Relaxed surfaces of Ti8C7 (P4332)

Miller indices refer to the conventional cell with roughly a = 8.7 Å. A slab's termination, or an adsorbate's site, needn't be the most stable one. Unless it was free, the lattice is the bulk crystal's, which may come from another functional.

A (320) slab (140 C and 160 Ti atoms), relaxed in r2SCAN with the first 146 atoms held:
300
Lattice="8.6706 0 0 0 31.2623 0 0 0 28.5115" pbc="T T F"
C 1.084 7.503 11.529
C 5.419 7.515 11.532
C 3.243 15.336 11.539
C 7.606 15.315 11.542
Ti 5.397 15.361 11.538
C 1.065 23.162 11.521
C 5.428 23.151 11.539
C 3.251 30.962 11.532
C 7.587 30.964 11.519
Ti 3.263 7.604 11.604
Ti 3.273 23.14 11.562
Ti 7.553 23.061 11.602
Ti 1.095 30.89 11.621
Ti 5.408 30.994 11.642
C 3.232 2.695 12.117
Ti 5.441 2.736 12.139
C 7.596 2.713 12.128
C 1.084 10.548 12.138
Ti 3.142 10.556 12.123
C 1.075 26.145 12.138
C 5.438 26.141 12.117
Ti 1.05 2.776 12.218
Ti 7.696 10.549 12.155
Ti 0.974 18.346 12.168
Ti 5.529 18.314 12.161
C 7.587 18.331 12.16
Ti 3.23 26.146 12.163
Ti 7.621 26.203 12.23
Ti 5.385 21.272 12.649
Ti 3.286 29.107 12.637
Ti 1.193 5.734 12.706
C 3.251 5.717 12.707
Ti 5.31 5.702 12.699
Ti 3.361 13.499 12.712
C 5.419 13.5 12.729
Ti 7.477 13.492 12.744
Ti 1.106 21.312 12.728
C 3.26 21.335 12.739
C 5.41 29.166 12.729
Ti 7.565 29.164 12.704
C 7.568 21.353 12.75
C 1.103 29.169 12.75
Ti 1.072 24.316 13.225
Ti 5.43 24.421 13.246
C 1.093 0.897 13.328
C 5.4 0.886 13.346
Ti 7.609 0.908 13.305
Ti 3.217 0.987 13.265
Ti 1.062 8.687 13.329
C 3.271 8.733 13.325
C 7.578 8.712 13.328
Ti 7.598 16.444 13.263
C 1.084 16.533 13.335
C 5.419 16.545 13.338
C 3.251 24.346 13.348
C 7.587 24.349 13.335
Ti 5.453 8.62 13.387
Ti 3.24 16.423 13.368
C 1.065 3.924 13.926
C 5.428 3.913 13.944
C 3.251 11.723 13.936
C 7.587 11.726 13.924
C 1.084 19.527 13.934
C 5.419 19.539 13.936
Ti 7.575 19.649 13.904
C 7.606 27.339 13.947
C 3.243 27.359 13.944
Ti 5.397 27.385 13.943
Ti 1.118 27.452 13.885
Ti 7.553 3.823 14.007
Ti 3.273 3.902 13.967
Ti 1.095 11.651 14.026
Ti 5.408 11.756 14.047
Ti 3.263 19.628 14.009
C 1.075 6.906 14.543
C 5.438 6.903 14.522
C 3.232 14.719 14.522
C 7.596 14.737 14.533
Ti 5.441 14.76 14.544
C 1.084 22.572 14.543
Ti 3.142 22.58 14.528
Ti 3.23 6.908 14.568
Ti 7.621 6.965 14.635
Ti 1.05 14.8 14.623
Ti 7.696 22.573 14.56
Ti 5.529 30.338 14.566
Ti 0.974 30.37 14.572
C 7.587 30.355 14.564
Ti 3.286 9.868 15.041
Ti 5.385 2.034 15.054
Ti 1.106 2.074 15.133
C 3.26 2.097 15.144
C 5.41 9.927 15.134
Ti 7.565 9.926 15.109
C 3.251 17.741 15.112
Ti 5.31 17.726 15.104
Ti 1.193 17.757 15.11
Ti 3.361 25.523 15.117
C 5.419 25.524 15.134
Ti 7.477 25.516 15.148
C 7.568 2.115 15.155
C 1.103 9.93 15.155
Ti 1.072 5.078 15.63
C 7.587 5.11 15.74
Ti 5.43 5.182 15.651
C 1.093 12.921 15.733
Ti 7.609 12.932 15.71
Ti 3.217 13.011 15.67
Ti 1.062 20.711 15.734
C 7.578 20.736 15.733
C 3.271 20.757 15.729
Ti 7.598 28.468 15.668
C 1.084 28.557 15.74
C 5.419 28.569 15.743
C 3.251 5.108 15.752
C 5.4 12.91 15.751
Ti 5.453 20.644 15.791
Ti 3.24 28.447 15.772
C 1.084 0.288 16.339
C 5.419 0.301 16.341
Ti 7.575 0.411 16.309
C 3.243 8.121 16.349
Ti 5.397 8.146 16.347
Ti 1.118 8.214 16.29
C 1.065 15.948 16.331
C 5.428 15.937 16.349
C 3.251 23.747 16.341
C 7.587 23.75 16.329
Ti 3.263 0.39 16.413
C 7.606 8.1 16.352
Ti 7.553 15.847 16.411
Ti 3.273 15.926 16.371
Ti 1.095 23.675 16.43
Ti 5.408 23.78 16.451
C 1.084 3.333 16.948
Ti 3.142 3.341 16.933
C 1.075 18.93 16.947
C 5.438 18.927 16.926
C 3.232 26.743 16.926
Ti 5.441 26.784 16.949
C 7.596 26.761 16.938
Ti 7.696 3.335 16.965
Ti 0.974 11.132 16.977
Ti 5.529 11.1 16.971
C 7.587 11.117 16.969
Ti 3.23 18.932 16.973
Ti 0.932 25.494 7.515
Ti 5.566 25.53 7.522
C 7.585 25.524 7.466
Ti 3.431 20.631 8.034
C 5.422 20.601 7.998
Ti 7.428 20.624 8.063
C 1.076 23.769 8.485
C 5.417 23.826 8.492
Ti 1.061 15.796 8.645
C 3.25 15.82 8.563
Ti 5.45 15.793 8.644
C 7.595 15.797 8.573
Ti 7.574 23.769 8.611
Ti 3.252 23.765 8.655
C 3.235 19.023 9.092
C 7.601 19.001 9.085
C 1.084 26.686 9.068
C 5.427 26.759 9.076
C 5.42 10.948 9.214
C 1.086 10.97 9.165
Ti 3.253 26.677 9.236
Ti 7.591 26.679 9.203
Ti 3.28 10.951 9.262
Ti 7.553 10.969 9.272
Ti 1.093 18.973 9.295
Ti 5.416 18.991 9.288
C 3.24 21.945 9.632
C 7.589 21.937 9.637
C 1.084 14.181 9.746
C 5.422 14.16 9.708
Ti 5.437 21.992 9.694
Ti 3.23 14.212 9.821
Ti 7.611 14.218 9.842
Ti 1.054 22.036 9.757
C 1.078 29.834 9.807
Ti 0.91 6.215 9.912
Ti 5.592 6.228 9.913
C 7.588 6.172 9.875
Ti 3.061 29.79 9.851
Ti 7.756 29.756 9.884
Ti 3.272 17.086 10.112
C 5.415 17.12 10.24
Ti 7.576 17.133 10.218
C 3.263 9.296 10.337
C 1.096 17.151 10.259
C 3.252 24.946 10.34
C 5.43 1.418 10.385
C 7.571 9.342 10.356
Ti 1.094 9.375 10.423
Ti 5.403 9.366 10.421
Ti 1.172 24.947 10.379
Ti 5.332 24.928 10.375
Ti 3.446 1.46 10.454
Ti 7.423 1.476 10.504
Ti 1.086 12.288 10.683
Ti 5.417 12.417 10.736
C 3.259 12.292 10.829
C 7.578 12.295 10.838
C 3.255 28.002 10.833
C 1.089 4.519 10.884
C 5.407 4.562 10.89
C 1.1 20.119 10.929
Ti 3.233 20.247 10.904
Ti 1.072 27.912 10.895
Ti 5.445 27.861 10.941
C 7.596 28.002 10.854
C 5.395 20.116 10.97
Ti 7.595 20.152 10.951
Ti 3.247 4.504 11.077
Ti 7.586 4.541 11.084
Ti 7.582 7.654 11.482
Ti 1.113 15.439 11.523
Ti 1.056 26.855 16.991
Ti 7.607 18.99 17.139
Ti 3.27 21.866 17.406
Ti 7.571 21.874 17.427
Ti 3.356 6.274 17.477
C 5.42 6.284 17.528
Ti 7.48 6.274 17.497
Ti 5.392 14.041 17.505
C 1.087 21.931 17.533
C 5.419 21.906 17.515
Ti 5.301 29.744 17.497
Ti 1.203 29.788 17.507
C 3.252 29.764 17.519
Ti 1.1 14.098 17.575
C 3.256 14.158 17.647
C 7.573 14.135 17.656
Ti 1.081 17.093 17.985
Ti 5.423 17.122 17.969
Ti 7.611 25.046 18.044
Ti 3.225 25.062 18.031
Ti 1.065 1.472 18.106
C 3.274 1.522 18.102
C 7.571 1.505 18.131
Ti 7.595 9.212 18.125
C 1.084 25 18.101
C 5.416 24.961 18.122
Ti 5.449 1.39 18.152
Ti 3.247 9.181 18.226
C 1.096 9.353 18.237
C 3.268 17.088 18.191
C 7.563 17.063 18.19
C 5.41 9.353 18.252
Ti 3.244 12.323 18.629
Ti 7.587 12.32 18.62
Ti 1.121 20.282 18.585
Ti 5.387 20.279 18.601
C 7.589 20.247 18.684
C 3.256 20.265 18.665
C 3.241 4.538 18.82
C 7.596 4.541 18.826
C 1.072 12.275 18.791
C 5.421 12.305 18.786
C 1.075 27.919 18.816
C 5.423 27.909 18.843
Ti 1.083 4.422 18.921
Ti 3.257 27.898 18.879
Ti 5.421 4.545 18.966
Ti 7.576 27.789 18.958
Ti 3.088 15.467 19.227
Ti 5.427 7.444 19.255
Ti 1.071 7.458 19.258
C 3.234 7.479 19.312
C 7.602 7.515 19.329
C 1.086 15.491 19.287
Ti 7.768 15.455 19.254
C 1.081 30.952 19.441
C 5.428 30.956 19.42
Ti 3.247 30.942 19.477
Ti 7.598 31.018 19.592
Ti 3.275 2.621 19.81
Ti 7.567 2.633 19.842
Ti 1.258 10.633 19.806
Ti 5.24 10.644 19.81
C 3.251 10.683 19.833
Ti 1.107 26 19.77
C 3.249 25.977 19.84
Ti 5.389 25.991 19.765
C 1.088 2.673 19.94
C 5.417 2.655 19.912
C 7.589 25.98 19.862
Ti 3.22 5.85 20.389
Ti 7.616 5.863 20.397
Ti 1.083 29.179 20.404
Ti 5.421 29.183 20.406
C 5.42 5.846 20.495
C 1.085 5.87 20.454
C 3.253 29.162 20.505
C 7.586 29.169 20.46
Ti 1.117 1.08 21.038
Ti 5.393 1.077 21.047
C 3.252 1.085 21.111
C 7.587 1.07 21.134
